Relaxed crystal structures

Ba4Au3Ge20 (Pm-3n), relaxed in r2SCAN+rVV10:
{"group": "Pm-3n", "cell": {"a": 10.789}, "sites": [["Ba", "2a", 0, 0, 0], ["Ba", "6c", 0.25, 0, 0.5], ["Au", "6d", 0.25, 0.5, 0], ["Ge", "16i", 0.1833, 0.1833, 0.1833], ["Ge", "24k", 0, 0.1169, 0.3086]]}

Rb4Ge12Si11 (Pm-3n), relaxed in r2SCAN+rVV10:
{"group": "Pm-3n", "cell": {"a": 10.602}, "sites": [["Rb", "2a", 0, 0, 0], ["Rb", "6c", 0.25, 0, 0.5], ["Si", "6d", 0.25, 0.5, 0], ["Si", "16i", 0.1867, 0.1867, 0.1867], ["Ge", "24k", 0, 0.1243, 0.306]]}

Ge20Sb3I4 (Pm-3n), relaxed in r2SCAN+rVV10:
{"group": "Pm-3n", "cell": {"a": 10.885}, "sites": [["I", "2a", 0, 0, 0], ["I", "6c", 0.25, 0, 0.5], ["Sb", "6d", 0.25, 0.5, 0], ["Ge", "16i", 0.1855, 0.1855, 0.1855], ["Ge", "24k", 0, 0.1155, 0.295]]}

Ge15P8Te4 (Pm-3n), relaxed in r2SCAN+rVV10:
{"group": "Pm-3n", "cell": {"a": 10.341}, "sites": [["Te", "2a", 0, 0, 0], ["Te", "6c", 0.25, 0, 0.5], ["Ge", "6d", 0.25, 0.5, 0], ["P", "16i", 0.1863, 0.1863, 0.1863], ["Ge", "24k", 0, 0.1182, 0.3069]]}

Ge15P8Te4 (Pm-3n), relaxed in PBEsol:
{"group": "Pm-3n", "cell": {"a": 10.322}, "sites": [["Te", "2a", 0, 0, 0], ["Te", "6c", 0.25, 0, 0.5], ["Ge", "6d", 0.25, 0.5, 0], ["P", "16i", 0.1863, 0.1863, 0.1863], ["Ge", "24k", 0, 0.1182, 0.3066]]}

Na4Al3Ge20 (Pm-3n), relaxed in r2SCAN+rVV10:
{"group": "Pm-3n", "cell": {"a": 10.669}, "sites": [["Na", "2a", 0, 0, 0], ["Na", "6c", 0.25, 0, 0.5], ["Al", "6d", 0.25, 0.5, 0], ["Ge", "16i", 0.1833, 0.1833, 0.1833], ["Ge", "24k", 0, 0.116, 0.3081]]}

HgGe20Sb3I3 (Pm-3n), relaxed in r2SCAN+rVV10:
{"group": "Pm-3n", "cell": {"a": 10.849}, "sites": [["Hg", "2a", 0, 0, 0], ["I", "6c", 0.25, 0, 0.5], ["Sb", "6d", 0.25, 0.5, 0], ["Ge", "16i", 0.1849, 0.1849, 0.1849], ["Ge", "24k", 0, 0.115, 0.2959]]}

Ge15P8Te3Br (Pm-3n), relaxed in r2SCAN+rVV10:
{"group": "Pm-3n", "cell": {"a": 10.365}, "sites": [["Br", "2a", 0, 0, 0], ["Te", "6c", 0.25, 0, 0.5], ["Ge", "6d", 0.25, 0.5, 0], ["P", "16i", 0.1877, 0.1877, 0.1877], ["Ge", "24k", 0, 0.1187, 0.308]]}

Ge15As8Te4 (Pm-3n), relaxed in r2SCAN+rVV10:
{"group": "Pm-3n", "cell": {"a": 10.614}, "sites": [["Te", "2a", 0, 0, 0], ["Te", "6c", 0.25, 0, 0.5], ["Ge", "6d", 0.25, 0.5, 0], ["As", "16i", 0.182, 0.182, 0.182], ["Ge", "24k", 0, 0.1154, 0.3137]]}

Ge15As8Te3Br (Pm-3n), relaxed in r2SCAN+rVV10:
{"group": "Pm-3n", "cell": {"a": 10.634}, "sites": [["Br", "2a", 0, 0, 0], ["Te", "6c", 0.25, 0, 0.5], ["Ge", "6d", 0.25, 0.5, 0], ["As", "16i", 0.1832, 0.1832, 0.1832], ["Ge", "24k", 0, 0.1156, 0.3147]]}

Ge15P8Te3Se (Pm-3n), relaxed in r2SCAN+rVV10:
{"group": "Pm-3n", "cell": {"a": 10.296}, "sites": [["Se", "2a", 0, 0, 0], ["Te", "6c", 0.25, 0, 0.5], ["Ge", "6d", 0.25, 0.5, 0], ["P", "16i", 0.1862, 0.1862, 0.1862], ["Ge", "24k", 0, 0.1181, 0.3063]]}
